Relaxed crystal structures

SbTe3 (R-3m), relaxed in r2SCAN+rVV10:
{"group": "R-3m", "cell": {"a": 4.421, "c": 22.178}, "sites": [["Sb", "3a", 0, 0, 0], ["Te", "3b", 0, 0, 0.5], ["Te", "6c", 0, 0, 0.2538]]}

SbTe3 (R-3m), relaxed in r2SCAN+rVV10:
{"group": "R-3m", "cell": {"a": 4.264, "c": 50.316}, "sites": [["Te", "3a", 0, 0, 0], ["Te", "3b", 0, 0, 0.5], ["Te", "6c", 0, 0, 0.131], ["Te", "6c", 0, 0, 0.2598], ["Sb", "6c", 0, 0, 0.3729]]}

SbTe3 (Cmcm), relaxed in r2SCAN+rVV10:
{"group": "Cmcm", "cell": {"a": 4.384, "b": 26.411, "c": 4.29}, "sites": [["Sb", "4c", 0, 0.1873, 0.25], ["Te", "4c", 0, 0.9211, 0.25], ["Te", "4c", 0, 0.5613, 0.25], ["Te", "4c", 0, 0.2981, 0.25]]}

SbTe3 (C2), relaxed in r2SCAN+rVV10:
{"group": "C2", "cell": {"a": 7.401, "b": 4.344, "c": 16.316, "beta": 98.35}, "sites": [["Te", "4c", 0.1731, 0.026, 0.0579], ["Te", "4c", 0.5536, 0.9238, 0.1891], ["Sb", "4c", 0.9352, -0.052, 0.3081], ["Te", "4c", 0.3007, -0.088, 0.4151]]}

SbTe3 (C2), relaxed in r2SCAN+rVV10:
{"group": "C2", "cell": {"a": 7.476, "b": 4.33, "c": 162.781, "beta": 90.84}, "sites": [["Te", "2a", 0, 1.1621, 0], ["Te", "4c", 0.3684, 0.2547, 0.0124], ["Te", "4c", 0.6449, 0.2545, 0.0249], ["Te", "4c", 0.0133, 1.1617, 0.0373], ["Te", "4c", 0.3818, 0.2542, 0.0498], ["Te", "4c", 0.6583, 0.2535, 0.0622], ["Te", "4c", 0.0267, 1.1604, 0.0747], ["Te", "4c", 0.3955, 0.2525, 0.0871], ["Te", "4c", 0.6723, 0.2504, 0.0995], ["Te", "4c", 0.0405, 1.1566, 0.112], ["Te", "4c", 0.41, 0.2473, 0.1244], ["Te", "4c", 0.6883, 0.2411, 0.1368], ["Te", "4c", 0.0557, 1.1454, 0.1493], ["Te", "4c", 0.4312, 0.2278, 0.1618], ["Te", "4c", 0.7169, 0.1894, 0.1738], ["Te", "4c", 0.0482, 1.0338, 0.187], ["Sb", "4c", 0.396, 1.0575, 0.1986], ["Te", "4c", 0.7282, 1.0129, 0.2092], ["Te", "4c", 0.0684, 0.9593, 0.2267], ["Sb", "4c", 0.4046, 0.9639, 0.237], ["Te", "4c", 0.7434, 0.9566, 0.2491], ["Sb", "4c", 0.0808, 0.9598, 0.2611], ["Te", "4c", 0.4181, 0.9558, 0.2715], ["Te", "4c", 0.7582, 0.9513, 0.2894], ["Sb", "4c", 0.0951, 0.952, 0.2998], ["Te", "4c", 0.4328, 0.9511, 0.3118], ["Sb", "4c", 0.7705, 0.9517, 0.3239], ["Te", "4c", 0.1074, 0.9511, 0.3342], ["Te", "4c", 0.4472, 0.9509, 0.3522], ["Sb", "4c", 0.7841, 0.9512, 0.3625], ["Te", "4c", 0.1218, 0.9509, 0.3745], ["Sb", "4c", 0.4595, 0.9512, 0.3866], ["Te", "4c", 0.7964, 0.9509, 0.3969], ["Te", "4c", 0.1362, 0.9509, 0.4149], ["Sb", "4c", 0.4732, 0.9512, 0.4252], ["Te", "4c", 0.8109, 0.9509, 0.4373], ["Sb", "4c", 0.1485, 0.9512, 0.4493], ["Te", "4c", 0.4855, 0.9509, 0.4597], ["Te", "4c", 0.8254, 0.951, 0.4776], ["Sb", "4c", 0.1623, 0.9512, 0.4879], ["Te", "2b", 0.5, 0.951, 0.5]]}

SbTe3 (P1), relaxed in r2SCAN+rVV10:
{"group": "P1", "cell": {"a": 4.296, "b": 11.467, "c": 34.087, "alpha": 88.38, "beta": 92.59, "gamma": 77.17}, "sites": [["Te", "1a", 0, 0, 0], ["Te", "1a", 0.3268, 0.3399, 0.0015], ["Te", "1a", 0.6752, 0.6641, 0.0037], ["Sb", "1a", 0.4638, 0.1067, 0.0494], ["Sb", "1a", 0.7897, 0.438, 0.0524], ["Sb", "1a", 0.1391, 0.7731, 0.0528], ["Te", "1a", 0.9195, 0.2086, 0.109], ["Te", "1a", 0.253, 0.5462, 0.1098], ["Te", "1a", 0.5859, 0.88, 0.1089], ["Sb", "1a", 0.0492, -0.0177, 0.1678], ["Sb", "1a", 0.3817, 0.3147, 0.1669], ["Sb", "1a", 0.7109, 0.6492, 0.1679], ["Te", "1a", 0.5053, 0.0884, 0.2173], ["Te", "1a", 0.8385, 0.421, 0.2168], ["Te", "1a", 0.1726, 0.7554, 0.2177], ["Te", "1a", 0.9633, 0.1916, 0.3038], ["Te", "1a", 0.2971, 0.5249, 0.3034], ["Te", "1a", 0.6313, 0.8577, 0.3031], ["Sb", "1a", 0.0856, -0.0363, 0.3532], ["Sb", "1a", 0.4213, 0.2976, 0.3538], ["Sb", "1a", 0.75, 0.6308, 0.353], ["Te", "1a", 0.5525, 0.0669, 0.4103], ["Te", "1a", 0.8801, 0.4039, 0.411], ["Te", "1a", 0.216, 0.7338, 0.4115], ["Sb", "1a", 1.0011, 0.1757, 0.4681], ["Sb", "1a", 0.3396, 0.5053, 0.4711], ["Sb", "1a", 0.6598, 0.8392, 0.4688], ["Te", "1a", 0.1249, -0.0499, 0.5174], ["Te", "1a", 0.4766, 0.2744, 0.5188], ["Te", "1a", 0.7986, 0.6113, 0.5205], ["Te", "1a", 0.7649, 1.0311, 0.631], ["Te", "1a", 1.2644, 0.1951, 0.664], ["Te", "1a", 0.9758, 0.3621, 0.6045], ["Te", "1a", 0.2902, 0.5344, 0.6359], ["Te", "1a", 0.7806, 0.6928, 0.6703], ["Te", "1a", 0.4876, 0.8421, 0.6068], ["Te", "1a", 0.5248, 1.0529, 0.7587], ["Te", "1a", 0.0196, 0.2174, 0.792], ["Te", "1a", 0.7256, 0.3752, 0.7303], ["Te", "1a", 1.031, 0.5492, 0.7623], ["Te", "1a", 0.516, 0.7187, 0.7926], ["Te", "1a", 0.2264, 0.8744, 0.7294], ["Te", "1a", 0.2969, 1.073, 0.8844], ["Te", "1a", 0.7841, 0.2325, 0.9187], ["Te", "1a", 0.4717, 0.3934, 0.8588], ["Te", "1a", 0.7607, 0.5772, 0.8856], ["Te", "1a", 1.2533, 0.7482, 0.9149], ["Te", "1a", 0.9723, 0.9034, 0.852]]}

SbTe3 (Im-3m), no spin, relaxed in r2SCAN+rVV10:
{"group": "Im-3m", "cell": {"a": 6.307}, "sites": [["Sb", "2a", 0, 0, 0], ["Te", "6b", 0, 0.5, 0.5]]}

SbTe3 (C2/m), relaxed in r2SCAN+rVV10:
{"group": "C2/m", "cell": {"a": 15.214, "b": 4.204, "c": 12.889, "beta": 101.31}, "sites": [["Sb", "2a", 0, 0, 0], ["Sb", "4i", 0.4246, 0, 0.2358], ["Te", "2d", 0, 0.5, 0.5], ["Te", "4i", 0.0651, 0, 0.237], ["Te", "4i", 0.15, 0, 0.5164], ["Te", "4i", 0.2208, 0, 0.7305], ["Te", "4i", 0.3572, 0, 0.013]]}
